Relaxed structures: amorphous Sb11As10Ge9Se70

A learned potential made each cell by melting and quenching, and DFT then relaxed it at 0 K.

A cell of the glass, with its volume free (As10Ge9Sb10Se68), relaxed in r2SCAN+rVV10:
97
Lattice="14.3523 0 0 0 14.3523 0 0 0 14.3523" pbc="T T T"
Se 12.693 2.724 0.037
Se 9.744 13.144 0.09
Se 0.007 4.419 0.156
Se 1.958 0.503 0.271
Se 6.275 8.066 0.333
Se 3.344 11.068 0.527
Se 2.4 7.328 0.649
Se 8.802 5.738 0.695
Se 3.729 5.402 1.038
Sb 9.482 10.665 0.987
Se 13.569 13.349 1.155
Se 6.246 2.952 1.73
Se 11.432 7.989 1.782
Ge 11.315 13.424 1.833
Se 6.559 11.914 2.101
Se 0.315 10.038 2.194
As 8.397 3.971 2.294
Ge 12.395 2.707 2.407
Se 10.846 1.026 3.11
Se 2.085 13.219 3.1
Se 0.296 2.647 3.193
Se 3.207 4.779 3.196
Se 10.755 11.516 3.158
As 14.241 12.222 3.236
Se 11.378 4.611 3.41
Se 0.125 6.87 3.379
As 13.065 8.847 3.469
Se 7.512 5.729 3.701
Sb 6.465 9.844 3.694
Sb 7.754 13.185 4.018
Se 3.934 9.794 4.126
Se 4.271 6.499 4.453
Se 5.507 0.051 4.568
As 13.034 5.652 4.817
Sb 3.133 12.072 5.234
Se 0.073 3.73 5.269
Se 8.74 2.543 5.426
Ge 7.344 4.407 5.658
Se 7.489 11.182 5.668
Se 0.979 10.757 5.8
Se 14.211 0.272 6.079
Se 2.159 0.477 6.144
Se 2.552 6.881 6.056
Se 5.219 3.493 6.194
Se 11.708 12.09 6.527
Sb 6.608 1.328 6.604
Se 11.05 14.329 6.59
Se 10.235 8.526 6.985
As 10.063 6.185 7.455
Se 7.69 5.792 7.561
Sb 4.438 7.774 7.588
Sb 14.126 12.218 7.596
Se 4.137 11.464 7.949
Se 13.841 5.838 7.959
Sb 12.349 3.658 8.146
Se 2.391 0.996 8.513
Se 13.747 9.621 8.513
Se 4.605 0.145 8.644
Se 2.896 9.615 8.601
Se 3.048 4.323 8.838
Se 10.994 0.68 8.918
Ge 11.481 9.287 8.893
Se 7.348 12.97 8.983
Se 8.909 1.722 9.15
Se 7.035 9.206 9.416
Ge 0.842 4.813 9.639
Se 10.359 11.273 9.636
Se 4.128 6.207 9.696
Se 14.117 2.692 9.816
Se 5.717 1.855 10.033
As 9.851 6.245 9.955
Sb 5.797 11.285 10.343
Se 11.129 4.271 10.393
As 7.577 0.339 10.618
Se 11.595 7.723 10.643
As 13.677 11.853 11.091
Se 2.745 12.798 11.283
Se 2.512 2.053 11.539
Se 1.2 6.201 11.571
As 8.226 9.152 11.562
Se 11.372 11.45 11.725
Se 3.722 9.114 11.864
Se 13.47 14.153 11.977
Ge 1.397 0.127 12.346
Se 6.411 3.794 12.314
Se 6.692 7.413 12.491
Se 7.376 11.137 12.553
Ge 2.391 10.938 12.699
Sb 8.927 4.472 12.815
Se 13.657 6.009 12.928
Se 0.083 10.489 12.918
Se 5.483 0.239 13.564
As 3.682 1.9 13.701
Se 9.247 2.037 13.772
Ge 6.886 2.114 13.97
Ge 4.063 8.875 14.228
Se 11.502 9.385 14.258

A cell of the glass, with its volume free (As10Ge9Sb12Se71), relaxed in r2SCAN+rVV10:
102
Lattice="14.5096 0 0 0 14.5096 0 0 0 14.5096" pbc="T T T"
Se 7.642 3.823 0.134
Se 10.511 11.537 0.156
Se 13.955 0.166 0.271
Ge 8.564 12.876 0.342
Se 0.693 3.318 0.352
Se 5.396 0.334 0.534
Se 12.054 6.709 0.451
Se 6.666 11.466 0.535
Se 11.451 4.458 0.577
Se 1.716 7.802 0.682
Se 5.4 7.297 0.957
Ge 2.712 2.291 1.095
As 10.154 8.091 1.078
Sb 14.132 10.876 1.361
Sb 6.422 2.333 1.903
Se 4.296 3.831 1.995
Sb 10.896 0.582 2.174
Se 8.823 6.506 2.274
Se 5.019 9.129 2.435
Se 8.627 13.823 2.503
Se 2.209 0.552 2.631
Se 1.837 11.335 2.662
Se 12.927 12.706 2.779
Sb 2.454 8.849 2.93
Se 9.57 2.703 3.036
As 11.369 4.311 3.006
Se 8.748 10.106 3.484
Se 13.103 2.682 3.619
Se 13.037 9.257 4.026
Se 2.028 4.244 4.14
Ge 8.417 7.878 4.205
Se 5.703 11.853 4.362
Ge 2.499 1.94 4.517
As 12.069 11.374 4.621
Se 6.271 7.159 4.931
Ge 14.354 4.121 5.08
Se 13.022 6.036 5.201
As 7.933 11.516 5.332
Se 4.72 1.821 5.361
Se 7.482 4.147 5.526
Se 2.098 7.465 5.478
Se 10.285 14.081 5.519
Se 9.931 7.177 5.893
Se 0.815 1.009 5.976
Se 4.147 11.192 5.993
Sb 10.577 2.083 6.244
Sb 14.219 8.168 6.21
Se 2.706 13.057 6.181
Se 13.456 12.132 6.495
Se 8.018 2.275 6.85
As 7.178 6.105 6.913
Ge 4.189 0.234 7.05
Se 0.23 2.967 7.153
Se 7.429 10.068 7.169
Ge 11.656 13.501 7.386
Se 1.555 6.334 7.641
Sb 9.856 9.168 7.639
Se 4.864 5.683 7.694
Se 1.764 10.042 8.124
Se 6.077 13.846 8.113
Se 11.746 1.069 8.444
Se 4.736 7.91 8.545
Se 3.368 1.518 8.881
Se 11.746 4.766 8.922
Se 12.251 7.152 8.967
Se 11.045 11.954 9.113
As 2.394 7.967 9.241
Se 9.522 4.205 9.294
Se 5.9 3.69 9.66
Se 8.702 8.098 9.718
Sb 14.119 10.296 9.653
Se 14.036 12.862 9.992
As 4.948 0.17 10.153
Se 4.337 10.683 10.263
Se 1.819 13.36 10.344
Sb 0.06 4.43 10.481
Se 10.005 13.231 10.882
Se 6.45 1.767 11.061
Sb 6.868 5.524 11.235
Sb 10.757 7.341 11.172
Se 2.485 3.798 11.285
Se 8.39 11.57 11.304
Se 13.133 2.587 11.658
Se 9.114 4.189 11.664
Ge 2.514 11.495 11.664
Se 11.789 9.639 11.892
Se 0.839 9.855 11.931
Se 5.798 9.923 11.958
Se 3.797 6.952 12.13
Se 0.055 6.248 12.336
Ge 9.719 10.273 12.847
Sb 0.643 1.553 12.893
As 5.679 12.139 12.966
As 2.19 5.363 13.139
Se 8.644 0.25 13.384
Se 5.811 4.894 13.537
Se 8.701 8.205 13.577
Se 3.86 1.461 13.691
Se 3.394 12.019 13.788
Se 14.207 12.513 13.814
Se 10.903 0.652 14.049
As 3.869 8.451 14.034

A cell of the glass, with its volume free (As10Ge9Sb10Se69), relaxed in r2SCAN+rVV10:
98
Lattice="14.2998 0 0 0 14.2998 0 0 0 14.2998" pbc="T T T"
As 7.429 1.259 0.077
Se 14.099 2.001 0.169
Se 7.521 3.701 0.208
Se 10.49 9.499 0.277
Se 7.535 12.017 0.541
Se 10.813 3.591 0.68
Sb 8.096 8.827 1.255
Se 5.264 8.909 1.266
Sb 5.026 11.506 1.445
As 4.42 3.824 1.63
Se 0.945 7.755 1.671
Sb 12.365 2.081 2.069
Se 2.073 4.039 2.126
As 11.085 6.76 2.127
Se 0.695 10.542 2.222
Se 6.806 1.026 2.346
Se 10.922 14.098 2.406
Se 8.767 6.656 2.625
Se 0.235 13.01 2.573
Se 5.389 5.659 2.929
Sb 7.966 12.992 2.933
Sb 3.274 8.059 3.443
Se 2.755 10.722 3.426
Se 9.302 10.198 3.534
Se 3.588 0.662 3.584
Se 13.674 4.821 3.575
Se 11.317 4.891 3.666
Ge 14.15 7.189 3.673
Se 12.064 8.351 3.739
Se 5.765 11.868 3.903
Ge 2.37 2.653 4.016
Ge 1.525 13.929 4.31
As 10.943 0.679 4.69
Se 0.322 1.685 4.74
Ge 5.246 4.812 5.147
Se 5.482 8.56 5.075
Se 7.051 3.255 5.333
Se 1.414 7.59 5.382
Se 11.878 11.519 5.548
Se 8.655 9.719 5.694
Se 9.05 13.854 5.688
Se 3.122 4 5.824
Se 13.81 10.263 5.803
Se 12.611 13.75 5.928
As 9.317 7.377 6.154
Se 1.889 12.797 6.351
Se 10.056 3.758 6.516
Se 5.406 6.734 6.573
Se 5.008 0.613 7.009
Se 11.6 7.408 7.074
Sb 2.472 0.78 7.488
As 7.876 3.9 7.503
Se 13.658 4.026 7.785
As 3.001 8.739 8.077
Se 13.886 9.669 8.141
Se 7.324 12.528 8.292
Ge 11.432 3.511 8.439
Se 8.342 7.562 8.38
Sb 9.626 13.969 8.37
Se 5.11 9.826 8.491
Se 11.26 11.924 8.903
Se 8.146 1.972 9.013
Se 2.006 5.387 9
Se 1.603 10.502 8.992
Se 11.743 1.263 9.069
As 13.992 5.921 9.221
Ge 10.554 7.147 9.175
Sb 5.7 0.939 9.477
Se 4.829 3.465 9.467
Se 3.106 7.211 9.942
Se 2.85 14.122 9.879
Se 10.57 4.925 10.17
Ge 7.458 12.093 10.611
Se 11.667 8.655 10.675
Se 1.044 1.04 10.895
Se 6.369 4.57 10.851
Se 5.252 9.735 10.85
Se 8.598 10.132 11.12
As 10.536 11.624 11.19
Se 9.106 13.684 11.339
Se 13.48 5.001 11.524
Se 5.256 11.984 11.545
Sb 0.165 12.853 11.492
As 12.869 1.707 12.444
Se 0.594 7.755 12.528
Se 1.195 5.412 12.613
Se 12.391 13.685 12.798
Se 9.277 6.19 12.935
Se 10.588 2.385 12.98
Ge 5.753 3.702 12.962
Se 5.263 1.38 13.09
Sb 11.475 7.613 13.141
Se 13.412 10.464 13.063
Se 2.574 8.832 13.297
Se 7.404 7.505 13.352
Se 2.021 12.788 13.405
Se 4.146 5.147 13.958
Ge 1.2 10.686 13.992

A cell of the glass, with its volume free (As10Ge9Sb12Se71), relaxed in r2SCAN+rVV10:
102
Lattice="14.4862 0 0 0 14.4862 0 0 0 14.4862" pbc="T T T"
Se 8.496 3.369 0.246
Se 2.428 10.481 0.268
Se 0.738 0.531 0.504
Se 11.66 1.653 0.566
Se 1.212 6.809 0.592
Se 4.946 7.544 0.62
Se 8.31 -0.001 0.792
Se 5.188 1.985 1.187
Ge 7.102 11.193 1.211
Se 6.281 5.793 1.404
Sb 2.209 3.407 1.464
Se 12.852 11.958 1.475
Se 12.332 6.9 1.618
As 1.074 9.051 1.602
Sb 9.877 7.988 1.71
Se 5.144 12.458 1.747
Ge 13.6 1.512 1.912
Se 9.019 12.512 1.899
Ge 6.298 0.03 2.035
Se 7.118 9.148 2.303
Se 14.279 3.751 2.409
As 12.664 10.173 3.135
Se 2.818 1.5 3.203
Se 3.379 5.084 3.178
Se 2.928 8.999 3.171
Sb 11.529 5.078 3.253
Se 10.299 9.997 3.331
Se 9.224 6.263 3.549
Se 1.667 12.73 3.552
Se 13.088 0.106 3.77
Se 11.004 1.093 4.237
Se 6.615 0.138 4.377
Sb 6.879 2.7 4.683
Ge 3.141 3.316 4.723
Ge 2.119 10.689 4.661
Se 6.702 7.258 5.003
Sb 0.536 5.97 5.071
Se 7.749 11.186 5.178
Se 13.05 11.397 5.174
Se 12.472 5.952 5.544
Sb 2.978 13.748 5.599
Se 4.512 7.45 5.889
Se 0.194 9.874 5.888
As 11.898 2.405 6.087
Se 1.204 3.616 6.084
Se 3.849 11.321 6.135
Ge 7.762 9.073 6.24
Se 4.853 3.007 6.295
Se 9.976 3.887 6.381
Sb 9.558 12.253 6.738
Se 0.6 13.966 6.694
Se 8.266 2.335 6.841
Se 9.974 8.419 6.811
Se 1.112 7.042 7.389
Se 11.388 0.698 7.695
As 2.786 5.379 8.003
Ge 5.492 7.398 8.061
Se 6.539 9.498 8.242
Se 7.133 5.687 8.316
Se 7.654 13.243 8.262
As 10.058 10.189 8.468
Se 12.474 10.628 8.489
Se 1.043 0.834 8.56
Se 12.864 4.01 8.918
Se 4.314 14.019 8.851
Se 2.476 10.538 9.347
Se 3.839 6.967 9.644
Se 12.007 7.337 9.674
Sb 12.685 1.582 9.784
Se 1.928 4.027 9.785
As 8.448 6.966 9.907
Se 5.942 2.943 9.978
Se 9.156 0.637 10.197
Ge 2.923 12.692 10.224
Se 7.498 12.04 10.282
Se 0.779 13.826 10.362
Ge 11.614 5.174 10.563
Se 9.264 4.842 10.811
Se 12.876 10.728 10.787
Se 1.024 7.609 10.91
Sb 5.162 0.576 11.123
Sb 4.08 4.129 11.299
Se 6.617 7.492 11.456
As 2.524 9.413 11.48
Se 10.611 1.966 11.567
Sb 13.17 8.293 11.782
As 8.367 13.617 11.91
Se 9.855 9.17 12.043
Se 3.23 1.816 12.265
Se 3.927 12.823 12.334
Se 14.235 3.246 12.422
Se 10.635 12.826 12.399
Se 12.527 4.799 12.783
Se 1.075 10.847 12.841
Sb 13.244 0.866 13.182
As 7.819 8.61 13.227
Se 6.759 10.829 13.317
Se 3.142 6.727 13.745
As 10.091 10.927 13.744
Se 6.574 2.38 13.788
Se 8.064 5.625 14.298
Se 12.373 10.306 14.331

A cell of the glass, with its volume free (As10Ge9Sb10Se69), relaxed in r2SCAN+rVV10:
98
Lattice="14.3015 0 0 0 14.3015 0 0 0 14.3015" pbc="T T T"
As 5.683 6.548 0.007
Se 7.711 5.279 0.257
Se 9.244 11.663 0.384
Sb 2.454 11.333 0.566
Se 13.761 5.545 0.793
As 0.576 3.428 0.939
Ge 10.493 13.617 0.931
Se 12.845 13.193 1.083
Se 6.326 14.208 1.099
Sb 8.171 1.721 1.49
Se 5.945 8.402 1.591
Se 10.524 7.127 1.727
Se 13.687 9.073 1.767
Se 11.32 9.328 1.922
Se 10.753 3.724 2.234
Se 2.175 7.427 2.521
Se 4.172 11.206 2.527
Se 2.811 0.479 2.653
Se 9.653 0.128 3.018
Sb 12.27 5.631 3.028
Ge 4.447 7.577 3.251
Se 0.167 10.616 3.285
Se 2.615 3.968 3.849
Se 5.394 5.466 3.846
Se 7.618 6.372 3.758
Se 13.734 2.094 3.864
Se 7.483 11.081 3.935
Sb 2.705 12.64 4.123
As 3.749 1.897 4.4
Sb 6.68 13.528 4.365
Se 1.119 6.949 4.611
Sb 10.593 2.652 4.655
Se 7.929 2.585 4.773
Se 13.209 0.006 4.855
As 11.879 9.475 4.976
Se 11.198 11.761 4.956
Se 4.423 9.112 5.089
Ge 0.97 3.196 5.443
Se 9.804 8.424 5.654
Sb 1.19 9.327 5.702
Ge 8.934 11.58 5.718
Se 10.702 5.042 5.831
Sb 8.079 4.964 5.873
Se 4.537 13.054 5.871
Se 2.36 1.48 6.347
Se 8.28 13.703 6.441
Se 14.166 4.72 6.717
As 13.513 0.935 7.047
As 5.125 7.704 6.978
Se 13.227 9.503 6.988
Se 8.955 9.836 7.333
Se 4.976 4.275 7.502
Se 3.452 6.056 7.532
Se 11.266 1.545 7.851
Se 13.816 13.126 8.161
Se 1.94 8.962 8.295
Se 4.21 9.428 8.435
Se 7.96 2.99 8.754
Se 5.354 0.128 8.862
Se 7.642 6.851 8.957
Sb 12.245 3.601 9.104
Se 10.017 6.527 9.091
Se 13.329 7.168 9.119
Ge 6.429 4.736 9.351
Se 7.722 11.852 9.728
Se 0.207 2.401 9.845
Ge 7.18 1.125 10
Ge 14.151 0.1 10.128
Se 11.173 10.408 10.07
Ge 11.422 8.068 10.349
Se 5.567 12.552 10.281
Se 8.953 13.819 10.278
Se 0.102 5.843 10.785
Se 1.84 13.528 11.061
Se 10.668 2.963 11.179
Se 5.131 4.862 11.331
Se 1.947 7.19 11.292
Se 12.399 13.774 11.634
As 4.436 2.542 11.733
Se 0.385 10.523 12.08
Se 6.611 1.644 12.237
As 8.56 5.646 12.299
Se 6.33 7.903 12.386
Sb 12.093 10.562 12.531
Se 8.685 8.058 12.592
Se 10.799 4.771 12.675
Se 11.833 7.917 12.671
As 0.878 8.393 13.099
Se 1.64 0.225 13.183
Se 4.097 12.556 13.267
Se 5.993 11.154 13.397
Ge 13.542 0.277 13.552
As 7.521 13.041 13.627
Se 9.799 1.041 13.789
Se 13.127 2.575 13.777
Se 2.303 4.455 13.855
Se 3.065 8.943 13.985
Se 4.096 2.951 14.093

A cell of the glass, with its volume free (As10Ge9Sb12Se71), relaxed in r2SCAN+rVV10:
102
Lattice="14.5421 0 0 0 14.5421 0 0 0 14.5421" pbc="T T T"
Se 12.421 7.513 0.06
As 5.79 6.712 0.174
Ge 8.3 11.036 0.651
Se 14.348 12.48 0.753
Se 1.976 13.629 0.779
Se 10.555 11.71 1.147
Sb 13.568 3.553 1.426
Se 3.94 5.698 1.39
Sb 10.129 7.71 1.433
Se 5.218 0.075 1.6
Se 8.733 0.253 1.654
Ge 7.861 2.497 1.718
Sb 4.679 11.956 1.663
Se 12.781 1.058 1.753
Se 1.501 3.013 2.054
Se 6.946 7.202 2.256
Se 9.845 3.602 2.454
Se 6.984 10.986 2.602
Se 0.159 11.199 2.632
Ge 10.609 1.331 2.677
Se 3.25 9.087 2.705
Se 10.721 9.948 2.723
Se 14.405 6.478 2.806
Se 5.967 3.202 2.986
Se 1.391 1.092 3.494
Sb 4.709 7.037 3.554
Se 12.987 4.794 3.691
Ge 4.811 14.505 3.92
Se 3.743 12.398 4.033
Se 1.601 6.453 4.454
Sb 8.664 13.221 4.505
Se 1.993 8.741 4.735
Se 0.163 12.456 4.653
Se 10.663 0.391 4.828
Se 3.282 1.644 4.827
Se 6.766 4.309 4.905
Se 9.482 6.918 4.889
As 13.965 1.67 5.329
Se 6.624 0.127 5.443
Se 6.01 9.697 5.369
Se 12.328 9.703 5.61
As 12.406 12.107 5.567
Se 10.705 3.512 5.715
Sb 8.643 9.707 5.777
Se 0.259 3.653 6.361
As 5.533 2.917 6.511
Ge 10.676 5.779 6.499
Se 12.906 6.65 6.647
Se 9.144 12.213 6.822
Se 0.414 0.328 7.007
Se 2.808 10.777 7.26
Se 11.852 2.552 7.537
Se 4.304 4.706 7.693
As 7.713 6.768 7.776
Sb 3.876 13.085 7.85
Sb 5.123 9.576 7.854
Se 13.127 12.332 7.879
Se 10.305 0.839 8.037
Se 0.411 8.704 8.229
Sb 12.529 9.848 8.213
Se 0.781 2.358 8.311
Se 7.004 2.482 8.345
Se 8.35 9.038 8.301
Se 9.66 5.64 8.63
As 13.549 6.874 8.977
Se 5.842 11.847 9.002
Se 5.103 1.488 9.288
Se 0.883 5.344 9.326
As 3.587 3.415 9.618
Se 6.317 6.353 9.703
Se 2.354 13.765 9.932
Ge 9.87 1.132 10.338
Se 3.519 8.2 10.508
Sb 1.792 10.129 10.499
Se 7.959 14.269 10.561
Se 9.821 11.226 10.878
Se 9.182 3.3 11.02
Se 10.836 8.016 11.087
Se 13.242 10.785 11.321
Se 7.2 7.722 11.402
Se 11.761 0.209 11.458
Se 4.668 4.386 11.582
Ge 0.207 4.85 11.59
Se 12.389 4.583 11.666
Se 0.972 2.645 11.949
Sb 5.312 9.545 11.865
As 3.705 13.243 11.872
Se 0.044 8.96 12.062
Ge 8.954 12.952 12.222
As 11.184 9.968 12.422
Ge 11.384 6.44 12.764
Se 2.822 11.231 12.774
Se 2.238 0.131 13.287
Se 1.328 6.014 13.298
As 9.549 3.187 13.401
Sb 2.834 3.83 13.367
Se 10.536 14.313 13.42
Se 9.262 5.59 13.483
Se 7.122 12.354 13.601
Se 7.215 2.938 14.026
Se 8.654 8.913 14.149
Se 4.582 8.758 14.282
